Relaxed structures: Fm-3m NaCl(100) on I4/mmm Sr3Ti2O7(001)

5 cells of NaCl(100) on 5 of Sr3Ti2O7(001), with [03-1] along [2-10]; the film is strained by −0.8% and −0.8% in the plane and +0.5% along its normal. The learned potential PET-MAD placed the film on the substrate, for up to three pairs of terminations. DFT then relaxed up to 6 Å on each side of the interface, with the rest of the substrate held and the rest of the film rigid, and the same atoms of each slab alone.

The interface (35 Cl, 35 Na, 70 O, 30 Sr and 20 Ti atoms), relaxed in r2SCAN+rVV10:
190
Lattice="3.896 7.7921 0 -7.7921 3.896 0 0 0 51.2" pbc="T T F"
O -3.9 3.893 6.732
O -0.004 3.893 6.732
O -3.9 7.789 6.732
O -0.004 7.789 6.732
O 3.892 7.789 6.732
Sr -1.94 1.952 6.933
Sr -5.836 5.848 6.933
Sr -1.94 5.848 6.933
Sr 1.956 5.848 6.933
Sr -1.94 9.744 6.933
Ti -7.787 3.898 8.641
Ti -3.891 3.898 8.641
Ti 0.005 3.898 8.641
Ti -3.891 7.794 8.641
Ti 0.005 7.794 8.641
O -0.001 1.946 8.681
O -5.845 3.894 8.681
O -1.949 3.894 8.681
O 1.947 3.894 8.681
O -3.897 5.842 8.681
O -0.001 5.842 8.681
O -1.949 7.79 8.681
O 1.947 7.79 8.681
O -3.897 9.738 8.681
O -0.001 9.738 8.681
O -3.898 3.894 10.649
O -0.002 3.894 10.649
O -3.898 7.79 10.649
O -0.002 7.79 10.649
O 3.894 7.79 10.649
Sr -1.943 1.949 10.663
Sr -5.839 5.845 10.663
Sr -1.943 5.845 10.663
Sr 1.953 5.845 10.663
Sr -1.943 9.741 10.663
Ti 0 0 12.618
O -3.896 1.948 12.589
O 0 1.948 12.589
O -5.844 3.896 12.589
Ti -3.896 3.896 12.618
O -1.948 3.896 12.589
Ti 0 3.896 12.618
O 1.948 3.896 12.589
O -3.896 5.844 12.589
O 0 5.844 12.589
Ti -3.896 7.792 12.618
O -1.948 7.792 12.589
Ti 0 7.792 12.618
O 1.948 7.792 12.589
O -3.896 9.74 12.589
Sr -1.948 1.948 14.386
Sr -5.844 5.844 14.386
Sr -1.948 5.844 14.386
Sr 1.948 5.844 14.386
Sr -1.948 9.74 14.386
O 0 0 14.575
O -3.896 3.896 14.575
O 0 3.896 14.575
O -3.896 7.792 14.575
O 0 7.792 14.575
O -1.948 1.948 16.861
O -5.844 5.844 16.861
O -1.948 5.844 16.861
O 1.948 5.844 16.861
O -1.948 9.74 16.861
Sr 0 0 17.05
Sr -3.896 3.896 17.05
Sr 0 3.896 17.05
Sr -3.896 7.792 17.05
Sr 0 7.792 17.05
O -3.896 1.948 18.847
Ti -1.948 1.948 18.818
O 0 1.948 18.847
O -5.844 3.896 18.847
O -1.948 3.896 18.847
O 1.948 3.896 18.847
Ti -5.844 5.844 18.818
O -3.896 5.844 18.847
Ti -1.948 5.844 18.818
O 0 5.844 18.847
Ti 1.948 5.844 18.818
O -1.948 7.792 18.847
O 1.948 7.792 18.847
O -3.896 9.74 18.847
Ti -1.948 9.74 18.818
Sr -0.013 0.009 20.781
O -1.963 1.935 20.782
Sr -3.887 3.908 20.781
Sr -0.001 3.896 20.776
O -5.83 5.828 20.782
O -1.962 5.859 20.782
O 1.963 5.858 20.781
Sr -3.906 7.78 20.781
Sr 0.011 7.783 20.781
O -1.947 9.741 20.83
O 0.012 1.941 22.708
O -1.955 3.884 22.709
O -3.896 5.844 22.746
O -0.011 5.851 22.706
O -5.836 7.804 22.706
O 1.948 7.792 22.746
Ti -1.931 1.952 22.795
O -5.842 3.894 22.805
Ti -1.945 5.825 22.794
Ti 1.928 5.839 22.792
Ti -5.85 5.863 22.794
O -1.95 7.794 22.802
O -3.894 9.742 22.802
Ti -1.95 9.74 22.784
O -0.002 9.739 22.805
Sr -3.932 3.911 24.506
Sr -0.001 3.896 24.531
Sr -3.865 7.779 24.505
Sr 0.012 7.825 24.506
Sr -3.912 11.653 24.506
O -1.846 1.944 24.687
O -1.949 5.745 24.686
O 1.849 5.846 24.685
O -5.839 5.947 24.686
O -1.951 9.739 24.795
Na -1.958 9.737 27.141
Cl -0.011 3.894 27.647
Cl -5.413 4.605 27.645
Cl -2.404 7.076 27.645
Cl 0.701 9.294 27.644
Cl -4.62 10.181 27.646
Na -0.476 1.22 27.794
Na -2.685 4.355 27.8
Na 0.45 6.567 27.798
Na -5.13 7.325 27.792
Cl -0.42 1.186 30.493
Na -0.012 3.893 30.538
Cl -2.719 4.3 30.495
Na -5.47 4.623 30.462
Cl 0.395 6.6 30.495
Na -2.348 7.059 30.463
Cl -5.097 7.382 30.493
Na 0.718 9.35 30.463
Cl -1.959 9.737 30.504
Na -4.638 10.124 30.462
Na -0.402 1.166 33.285
Cl -0.012 3.893 33.285
Na -2.739 4.283 33.285
Cl -5.467 4.672 33.285
Cl 3.105 6.231 33.285
Na 0.377 6.62 33.285
Cl -2.35 7.01 33.285
Na -5.077 7.399 33.285
Cl 0.767 9.347 33.285
Na -1.96 9.737 33.285
Cl -0.402 1.166 36.076
Na -0.012 3.893 36.076
Cl -2.739 4.283 36.076
Na -5.467 4.672 36.076
Na 3.105 6.231 36.076
Cl 0.377 6.62 36.076
Na -2.35 7.01 36.076
Cl -5.077 7.399 36.076
Na 0.767 9.347 36.076
Cl -1.96 9.737 36.076
Na -0.402 1.166 38.866
Cl -0.012 3.893 38.866
Na -2.739 4.283 38.866
Cl -5.467 4.672 38.866
Cl 3.105 6.231 38.866
Na 0.377 6.62 38.866
Cl -2.35 7.01 38.866
Na -5.077 7.399 38.866
Cl 0.767 9.347 38.866
Na -1.96 9.737 38.866
Cl -0.398 1.166 41.643
Cl -2.735 4.283 41.643
Cl 0.382 6.621 41.643
Cl -5.073 7.4 41.643
Cl -1.956 9.738 41.643
Na -3.117 1.562 41.673
Na 0 3.899 41.673
Na -5.454 4.678 41.673
Na 3.117 6.237 41.673
Na -2.337 7.016 41.673
Na -0.396 1.167 44.39
Na -2.734 4.284 44.39
Na 0.383 6.622 44.39
Na -5.071 7.401 44.39
Na -1.955 9.739 44.39
Cl -0.007 3.893 44.499
Cl -5.462 4.672 44.499
Cl 3.11 6.23 44.499
Cl -2.345 7.01 44.499
Cl 0.772 9.347 44.499

The strained slab of Fm-3m NaCl(100) alone (35 Cl and 35 Na atoms), relaxed in r2SCAN+rVV10:
70
Lattice="3.896 7.7921 0 -7.7921 3.896 0 0 0 30.24" pbc="T T F"
Cl -0.014 3.894 6.706
Cl -5.472 4.676 6.702
Cl 3.102 6.226 6.701
Cl -2.346 7.007 6.701
Cl 0.768 9.352 6.7
Na -0.407 1.17 6.813
Na -2.739 4.289 6.814
Na 0.381 6.621 6.813
Na -5.079 7.397 6.813
Na -1.96 9.739 6.807
Na -0.015 3.893 9.521
Na -5.471 4.667 9.512
Na 3.106 6.23 9.509
Na -2.352 7.017 9.511
Na 0.757 9.35 9.511
Cl -1.965 9.737 9.546
Cl -0.408 1.163 9.553
Cl -2.746 4.283 9.553
Cl 0.372 6.622 9.553
Cl -5.08 7.399 9.553
Na -0.409 1.166 12.326
Cl -0.02 3.893 12.326
Na -2.747 4.282 12.326
Cl -5.474 4.672 12.326
Cl 3.097 6.23 12.326
Na 0.37 6.62 12.326
Cl -2.358 7.01 12.326
Na -5.085 7.399 12.326
Cl 0.759 9.347 12.326
Na -1.968 9.737 12.326
Cl -0.409 1.166 15.116
Na -0.02 3.893 15.116
Cl -2.747 4.282 15.116
Na -5.474 4.672 15.116
Na 3.097 6.23 15.116
Cl 0.37 6.62 15.116
Na -2.358 7.01 15.116
Cl -5.085 7.399 15.116
Na 0.759 9.347 15.116
Cl -1.968 9.737 15.116
Na -0.409 1.166 17.907
Cl -0.02 3.893 17.907
Na -2.747 4.282 17.907
Cl -5.474 4.672 17.907
Cl 3.097 6.23 17.907
Na 0.37 6.62 17.907
Cl -2.358 7.01 17.907
Na -5.085 7.399 17.907
Cl 0.759 9.347 17.907
Na -1.968 9.737 17.907
Cl -0.405 1.166 20.684
Na -3.124 1.562 20.714
Na -0.008 3.899 20.714
Cl -2.743 4.283 20.684
Na -5.462 4.678 20.714
Na 3.109 6.237 20.714
Cl 0.374 6.621 20.684
Na -2.345 7.016 20.714
Cl -5.081 7.4 20.684
Cl -1.964 9.738 20.684
Na -0.404 1.167 23.431
Na -2.742 4.284 23.431
Na 0.375 6.622 23.431
Na -5.079 7.401 23.431
Na -1.962 9.738 23.431
Cl -0.015 3.893 23.54
Cl -5.469 4.672 23.54
Cl 3.102 6.23 23.54
Cl -2.353 7.009 23.54
Cl 0.764 9.347 23.54
